Relaxed structures: K3Ag3Sb2

In K3Ag3Sb2, one Sb atom in 8 was replaced by Ge or Se. All runs used one cell of 32 atoms, in which the atoms and the lattice relaxed.

K3Ag3Sb2 (R-3m), relaxed in r2SCAN+rVV10:
{"group": "R-3m", "cell": {"a": 6.078, "c": 22.601}, "sites": [["Ag", "9d", 0, 0.5, 0.5], ["K", "3a", 0, 0, 0], ["K", "6c", 0, 0, 0.4134], ["Sb", "6c", 0, 0, 0.2584]]}

Ge substituting for Sb in K3Ag3Sb2 (R-3m), 1 in 8, spin-polarized, relaxed in r2SCAN:
{"group": "R3m", "cell": {"a": 12.272, "c": 22.634}, "sites": [["Ag", "9b", 0.0833, 0.1665, 0.1665], ["Ag", "9b", 0.1605, 0.0802, 0.8334], ["Ag", "18c", 0.001, 0.2509, 0.4991], ["Ge", "3a", 0, 0, 0.7469], ["K", "3a", 0, 0, 0.0007], ["K", "3a", 0, 0, 0.4142], ["K", "3a", 0, 0, 0.5914], ["K", "9b", 0.0007, 0.5003, 0.5863], ["K", "9b", 0.0026, 0.5013, 0.9998], ["K", "9b", 0.0045, 0.5022, 0.4129], ["Sb", "3a", 0, 0, 0.2578], ["Sb", "9b", 0.0009, 0.5004, 0.7419], ["Sb", "9b", 0.0014, 0.5007, 0.2574]]}

Ge substituting for Sb in K3Ag3Sb2 (R-3m), 1 in 8, spin-polarized, relaxed in PBEsol:
{"group": "R3m", "cell": {"a": 12.131, "c": 22.26}, "sites": [["Ag", "9b", 0.0833, 0.1667, 0.1665], ["Ag", "9b", 0.1628, 0.0814, 0.8324], ["Ag", "18c", 0.0009, 0.251, 0.4992], ["Ge", "3a", 0, 0, 0.7466], ["K", "3a", 0, 0, 0.0007], ["K", "3a", 0, 0, 0.4151], ["K", "3a", 0, 0, 0.5904], ["K", "9b", 0.0008, 0.5004, 0.5852], ["K", "9b", 0.0019, 0.5009, 0.0004], ["K", "9b", 0.004, 0.502, 0.4138], ["Sb", "3a", 0, 0, 0.2587], ["Sb", "9b", 0.0007, 0.5003, 0.741], ["Sb", "9b", 0.0014, 0.5007, 0.2584]]}

Ge substituting for Sb in K3Ag3Sb2 (R-3m), 1 in 8, spin-polarized, relaxed in r2SCAN+rVV10:
{"group": "R3m", "cell": {"a": 12.132, "c": 22.443}, "sites": [["Ag", "9b", 0.0833, 0.1665, 0.1666], ["Ag", "9b", 0.1616, 0.0808, 0.8329], ["Ag", "18c", 0.0009, 0.2509, 0.4992], ["Ge", "3a", 0, 0, 0.7457], ["K", "3a", 0, 0, 0.0004], ["K", "3a", 0, 0, 0.4147], ["K", "3a", 0, 0, 0.5908], ["K", "9b", 0.0006, 0.5003, 0.5856], ["K", "9b", 0.0018, 0.5009, 0.0001], ["K", "9b", 0.0043, 0.5021, 0.4135], ["Sb", "3a", 0, 0, 0.2591], ["Sb", "9b", 0.0009, 0.5005, 0.7407], ["Sb", "9b", 0.0015, 0.5007, 0.2587]]}

Se substituting for Sb in K3Ag3Sb2 (R-3m), 1 in 8, relaxed in r2SCAN:
{"group": "R3m", "cell": {"a": 12.264, "c": 22.632}, "sites": [["Ag", "9b", 0.083, 0.1659, 0.1661], ["Ag", "9b", 0.1635, 0.0817, 0.8354], ["Ag", "18c", 0.0002, 0.2503, 0.4989], ["K", "3a", 0, 0, 0.004], ["K", "3a", 0, 0, 0.4152], ["K", "3a", 0, 0, 0.5921], ["K", "9b", 0.0081, 0.504, 0.4127], ["K", "9b", 0.0128, 0.5064, 0.9969], ["K", "9b", 0.1671, 0.3343, 0.9202], ["Sb", "3a", 0, 0, 0.2579], ["Sb", "9b", 0.0015, 0.5007, 0.7415], ["Sb", "9b", 0.1668, 0.3336, 0.5903], ["Se", "3a", 0, 0, 0.7477]]}

Se substituting for Sb in K3Ag3Sb2 (R-3m), 1 in 8, relaxed in PBEsol:
{"group": "R3m", "cell": {"a": 12.128, "c": 22.254}, "sites": [["Ag", "9b", 0.083, 0.166, 0.1661], ["Ag", "9b", 0.1634, 0.0817, 0.8353], ["Ag", "18c", 0.0001, 0.2502, 0.499], ["K", "3a", 0, 0, 0.0038], ["K", "3a", 0, 0, 0.4159], ["K", "3a", 0, 0, 0.5906], ["K", "9b", 0.0071, 0.5035, 0.4138], ["K", "9b", 0.0122, 0.5061, 0.9969], ["K", "9b", 0.1673, 0.3347, 0.9191], ["Sb", "3a", 0, 0, 0.2587], ["Sb", "9b", 0.0013, 0.5006, 0.7406], ["Sb", "9b", 0.167, 0.334, 0.5911], ["Se", "3a", 0, 0, 0.7478]]}

Se substituting for Sb in K3Ag3Sb2 (R-3m), 1 in 8, relaxed in r2SCAN+rVV10:
{"group": "R3m", "cell": {"a": 12.121, "c": 22.439}, "sites": [["Ag", "9b", 0.083, 0.166, 0.1662], ["Ag", "9b", 0.1637, 0.0819, 0.8349], ["Ag", "18c", 0.0003, 0.2502, 0.499], ["K", "3a", 0, 0, 0.0034], ["K", "3a", 0, 0, 0.4154], ["K", "3a", 0, 0, 0.5917], ["K", "9b", 0.0081, 0.5041, 0.4133], ["K", "9b", 0.0102, 0.5051, 0.9977], ["K", "9b", 0.1674, 0.3349, 0.9196], ["Sb", "3a", 0, 0, 0.2592], ["Sb", "9b", 0.0016, 0.5008, 0.7404], ["Sb", "9b", 0.167, 0.3341, 0.5914], ["Se", "3a", 0, 0, 0.7458]]}
